Relaxed point defects in ZrO2 (P21/c)

Each is one defect in a periodic cell, named by the atoms that it adds and removes. Nearby atoms may have rearranged, and its site needn't be the most stable one. Unless it was free, the lattice is the bulk crystal's, which may come from another functional.

One interstitial H atom (HO32Zr16), relaxed in r2SCAN with the lattice free:
49
Lattice="6.0512 5.2152 -5.2866 10.3497 -0.025 -0.0654 6.0761 -5.2526 -5.2945" pbc="T T T"
Zr 13.005 0.145 -9.126
Zr 18.223 0.187 -9.11
O 19.989 -0.886 -8.873
O 14.803 -0.885 -8.793
O 11.508 1.337 -8.063
O 16.61 1.294 -8.099
O 11.976 -1.361 -7.86
O 17.185 -1.415 -7.909
O 8.592 0.824 -7.114
O 13.71 0.674 -6.993
Zr 10.338 -0.257 -6.866
Zr 15.682 -0.317 -6.898
H 13.327 -0.092 -6.525
Zr 7.425 -2.883 -6.393
Zr 12.59 -2.878 -6.445
Zr 7.411 2.375 -6.415
Zr 12.503 2.454 -6.406
O 14.334 -1.754 -6.178
O 9.157 3.446 -6.153
O 14.322 3.378 -6.231
O 9.167 -1.798 -6.145
O 16.172 -4.015 -5.478
O 16.172 1.211 -5.477
O 11.007 -3.985 -5.441
O 10.975 1.248 -5.442
O 6.346 -1.309 -5.192
O 11.509 -1.281 -5.237
O 6.288 3.934 -5.209
O 11.481 3.939 -5.235
O 13.348 -3.494 -4.522
O 13.293 1.749 -4.503
O 8.141 1.757 -4.483
O 8.151 -3.502 -4.422
Zr 15.079 -2.418 -4.256
Zr 15.056 2.781 -4.261
Zr 9.91 -2.416 -4.228
Zr 9.879 2.81 -4.219
Zr 6.97 0.215 -3.782
Zr 12.117 0.198 -3.8
O 13.88 -0.877 -3.56
O 8.72 -0.862 -3.539
O 5.372 1.343 -2.784
O 10.539 1.313 -2.805
O 11.036 -1.378 -2.601
O 5.859 -1.327 -2.57
O 7.701 0.835 -1.851
O 2.516 0.838 -1.801
Zr 4.265 -0.212 -1.574
Zr 9.442 -0.248 -1.614

One interstitial Ag atom (AgO48Zr24), relaxed in r2SCAN with the lattice free:
73
Lattice="-6.0971 -5.2224 5.3315 -6.1064 5.252 5.3498 8.8225 -0.0451 -21.2207" pbc="T T T"
O 5.252 0.813 -17.751
Zr 6.963 -0.269 -17.424
Zr 4.039 -2.858 -17.014
Zr 4.08 2.353 -17.018
O 2.942 -1.282 -15.831
O 2.929 3.929 -15.741
O 4.854 1.666 -15.155
Zr 3.638 0.212 -14.416
O 2.062 1.305 -13.418
O 1.958 -3.921 -13.331
O 2.57 -1.406 -13.22
O 2.417 3.868 -13.075
O 4.395 0.887 -12.482
O -0.789 0.885 -12.41
Zr 1.034 -0.269 -12.274
O -0.241 -1.839 -11.478
O -0.321 3.464 -11.352
O 1.695 1.296 -10.777
O 2.191 -1.343 -10.56
Ag -0.224 0.203 -10.053
O -1.464 1.909 -9.617
Zr 0.494 -2.446 -9.528
Zr 0.452 2.921 -9.426
Zr 2.712 0.191 -9.098
Zr -2.663 0.172 -8.896
O -0.712 4.412 -8.744
O -0.978 -1.161 -8.535
O 1.093 1.354 -8.068
O 1.557 -1.341 -7.847
O -1.742 0.849 -7.105
Zr -0.011 -0.271 -6.795
Zr -2.883 -2.848 -6.387
Zr -2.928 2.387 -6.371
O -1.176 3.485 -6.113
O -1.233 -1.685 -5.981
O 0.664 1.249 -5.408
O -4.518 1.258 -5.354
O 1.146 -1.292 -5.177
O -4.072 -1.26 -5.104
O -2.138 -3.538 -4.474
O -2.153 1.699 -4.475
Zr -0.448 -2.401 -4.155
Zr -0.447 2.835 -4.187
Zr -3.371 0.23 -3.716
O -1.669 -0.916 -3.4
O -4.954 1.352 -2.718
O -4.508 -1.33 -2.469
O -2.644 -4.347 -1.852
O -2.619 0.902 -1.813
Zr -6.091 -0.201 -1.475
Zr -0.912 -0.236 -1.524
Zr -3.854 -2.857 -1.092
Zr -3.849 2.398 -1.087
O -2.133 -1.731 -0.793
O -5.434 1.287 -0.082
O -4.954 -1.272 0.16
O -3.086 -3.529 0.805
O -3.084 1.726 0.818
Zr -4.292 0.224 1.555
O -7.766 -0.899 1.883
O -2.583 -0.901 1.852
O -5.879 -3.888 2.572
O -5.881 1.345 2.563
O -5.42 -1.345 2.791
O -5.413 3.91 2.825
Zr -7.012 -0.2 3.775
O -8.225 -1.709 4.519
O -6.37 -3.959 5.219
O -6.349 1.294 5.19
Zr -7.451 -2.383 6.397
Zr -7.491 2.847 6.44
Zr -10.409 0.244 6.92
O -8.655 -0.874 7.142

One interstitial Cu atom (CuO48Zr24), relaxed in r2SCAN with the lattice free:
73
Lattice="-6.0663 -5.2183 5.3046 -6.0774 5.2537 5.3264 8.7489 -0.0538 -21.1556" pbc="T T T"
O 5.241 0.87 -17.698
Zr 6.95 -0.263 -17.413
Zr 4.022 -2.881 -16.978
Zr 4.012 2.365 -16.971
O 2.928 -1.298 -15.741
O 2.898 3.927 -15.714
O 4.777 1.7 -15.067
Zr 3.578 0.196 -14.336
O 2.004 -3.914 -13.334
O 1.986 1.316 -13.333
O 2.47 -1.374 -13.109
O 2.46 3.87 -13.076
O 4.307 0.836 -12.422
O -0.861 0.867 -12.395
Zr 0.882 -0.239 -12.118
O -0.332 -1.735 -11.382
O -0.337 3.486 -11.362
O 1.529 1.254 -10.697
O 2.026 -1.284 -10.496
O -1.303 1.712 -9.743
Zr 0.434 -2.395 -9.494
Zr 0.411 2.82 -9.458
Zr 2.685 0.228 -9.075
Zr -2.502 0.207 -8.997
O -0.768 -0.899 -8.754
O -0.779 4.337 -8.723
O 1.111 1.332 -8.069
O 1.614 -1.374 -7.889
O -1.728 0.88 -7.086
Zr 0.044 -0.257 -6.879
Zr -2.936 -2.852 -6.38
Zr -2.957 2.397 -6.381
O -1.166 -1.82 -6.168
O -1.227 3.502 -6.064
O -4.538 1.277 -5.367
O 0.668 1.31 -5.42
O -4.069 -1.272 -5.135
O -2.172 -3.509 -4.497
Cu -0.966 0.288 -4.542
O -2.234 1.78 -4.407
Zr -0.412 -2.386 -4.249
Zr -3.525 0.207 -3.67
O -1.803 -1.004 -3.375
O -5.025 1.357 -2.721
O -4.544 -1.333 -2.483
O -2.621 -4.336 -1.845
O -2.645 0.867 -1.827
Zr -6.111 -0.204 -1.488
Zr -0.917 -0.231 -1.496
Zr -3.816 -2.84 -1.104
Zr -3.822 2.412 -1.105
O -2.122 -1.71 -0.772
O -5.407 1.285 -0.091
O -4.784 3.925 0.073
O -4.943 -1.233 0.15
O -3.076 -3.502 0.803
O -3.046 1.728 0.803
Zr -6.504 -2.267 1.157
Zr -4.261 0.267 1.551
O -2.554 -0.88 1.848
O -7.713 -0.816 1.853
O -5.897 -3.849 2.531
O -5.844 1.38 2.546
O -5.382 -1.306 2.785
O -5.427 3.93 2.792
Zr -6.967 -0.177 3.78
O -8.129 -1.723 4.471
O -6.305 -3.951 5.183
O -6.319 1.305 5.185
Zr -7.409 -2.361 6.399
Zr -7.438 2.865 6.44
Zr -10.359 0.229 6.855
O -8.622 -0.874 7.141

One interstitial Be atom (BeO48Zr24), relaxed in r2SCAN with the lattice free:
73
Lattice="-6.0366 -5.2759 5.2826 -6.0127 5.2439 5.2786 8.6534 0.0285 -21.0479" pbc="T T T"
O 5.109 0.839 -17.575
Zr 6.847 -0.211 -17.323
Zr 3.99 2.438 -16.893
O 2.877 3.986 -15.684
O 2.986 -1.314 -15.621
O 4.723 1.862 -14.965
Be 3.941 -1.856 -14.333
Zr 3.402 0.482 -14.194
O 1.896 -3.934 -13.264
O 2.718 -1.48 -13.217
O 1.737 1.446 -13.133
O 2.453 3.978 -13.042
O 4.228 0.885 -12.312
O -0.909 0.782 -12.245
Zr 0.936 -0.253 -12.106
O -0.313 -1.803 -11.38
O -0.288 3.421 -11.349
O 1.502 1.284 -10.578
O 2.036 -1.257 -10.459
Zr 0.407 -2.382 -9.459
O -1.46 1.996 -9.495
Zr 0.541 2.83 -9.427
Zr -2.539 0.167 -8.958
Zr 2.664 0.222 -9.012
O -0.73 -0.761 -8.775
O -0.837 4.359 -8.769
O 1.09 1.365 -7.99
O 1.559 -1.35 -7.805
O -1.779 0.82 -7.025
Zr -0.021 -0.217 -6.794
Zr -2.964 -2.825 -6.344
Zr -2.95 2.358 -6.322
O -1.184 -1.779 -6.114
O -1.195 3.486 -6.099
O 0.635 1.266 -5.384
O -4.519 1.254 -5.344
O 1.134 -1.278 -5.163
O -4.022 -1.271 -5.129
O -2.208 -3.483 -4.412
O -2.194 1.763 -4.405
Zr -0.466 -2.415 -4.169
Zr -0.45 2.843 -4.181
Zr -3.38 0.234 -3.709
O -1.646 -0.869 -3.466
O -4.98 1.341 -2.728
O -4.503 -1.364 -2.526
O -2.633 -4.42 -1.795
O -2.639 0.859 -1.793
Zr -6.068 -0.239 -1.512
Zr -0.896 -0.246 -1.543
Zr -3.811 -2.875 -1.078
Zr -3.834 2.397 -1.119
O -2.105 -1.757 -0.839
O -5.404 1.247 -0.116
O -4.915 -1.293 0.112
O -3.08 -3.533 0.828
O -3.107 1.759 0.83
Zr -4.269 0.196 1.528
O -7.643 -0.877 1.813
O -2.53 -0.862 1.8
O -5.836 -3.935 2.508
O -5.835 1.325 2.517
O -5.341 -1.395 2.745
O -5.335 3.874 2.732
Zr -6.917 -0.246 3.748
Zr -4.679 -2.901 4.085
O -8.079 -1.812 4.435
O -6.238 -4.028 5.146
O -6.309 1.26 5.143
Zr -7.408 -2.49 6.345
Zr -7.349 2.836 6.377
Zr -10.26 0.176 6.82
O -8.455 -0.879 7.06

One interstitial F atom (FO48Zr24, net moment 1 μB), relaxed in r2SCAN with the lattice free:
73
Lattice="-5.9825 -5.2466 5.256 -5.9913 5.2365 5.2359 8.5172 0.0332 -21.0029" pbc="T T T"
O 5.017 0.93 -17.534
Zr 6.747 -0.168 -17.24
Zr 3.853 2.47 -16.838
O 2.786 -1.218 -15.632
O 2.743 4.048 -15.61
O 4.585 1.843 -14.908
Zr 3.454 0.272 -14.227
O 1.808 -3.879 -13.209
O 1.879 1.402 -13.246
O 2.297 -1.28 -12.991
O 2.325 3.927 -13.011
O -0.9 1.002 -12.378
O 4.17 0.861 -12.274
Zr 0.79 -0.174 -12.006
O -0.412 -1.673 -11.292
O -0.471 3.554 -11.275
O 1.496 1.313 -10.621
O 1.931 -1.236 -10.381
O -1.085 1.296 -10.185
Zr 0.374 -2.361 -9.383
Zr 0.311 2.877 -9.412
Zr 2.573 0.258 -8.973
Zr -2.551 0.232 -8.904
O -0.718 4.548 -8.765
O -0.84 -0.865 -8.62
F -1.865 2.353 -8.5
O 0.962 1.377 -7.994
O 1.512 -1.317 -7.75
O -1.937 0.644 -6.823
Zr -0.085 -0.217 -6.726
Zr -2.935 2.416 -6.407
Zr -2.956 -2.811 -6.343
O -1.178 -1.832 -6.058
O -1.21 3.496 -6.105
O -4.553 1.307 -5.358
O 0.585 1.299 -5.355
O -4.096 -1.262 -5.121
O 1.092 -1.244 -5.117
O -2.23 -3.437 -4.378
O -2.251 1.839 -4.404
Zr -0.509 2.887 -4.161
Zr -0.492 -2.386 -4.117
Zr -3.39 0.257 -3.742
O -1.64 -0.805 -3.458
O -4.947 1.391 -2.728
O -4.473 -1.335 -2.515
O -2.671 -4.354 -1.782
O -2.642 0.889 -1.796
Zr -6.032 -0.175 -1.531
Zr -0.918 -0.189 -1.497
Zr -3.837 -2.808 -1.101
Zr -3.811 2.431 -1.102
O -2.081 -1.733 -0.822
O -5.372 1.292 -0.105
O -4.896 -1.241 0.115
O -3.072 -3.471 0.822
O -3.053 1.773 0.826
Zr -4.236 0.251 1.53
O -2.532 -0.871 1.841
O -7.647 -0.808 1.788
O -5.808 -3.857 2.522
O -5.809 1.381 2.521
O -5.35 -1.308 2.726
O -5.33 3.933 2.761
Zr -6.917 -0.177 3.73
Zr -4.724 -2.796 4.097
O -8.05 -1.737 4.432
O -6.236 1.294 5.138
O -6.189 -3.916 5.178
Zr -7.306 -2.386 6.381
Zr -7.331 2.849 6.36
Zr -10.236 0.23 6.751
O -8.514 -0.856 7.06
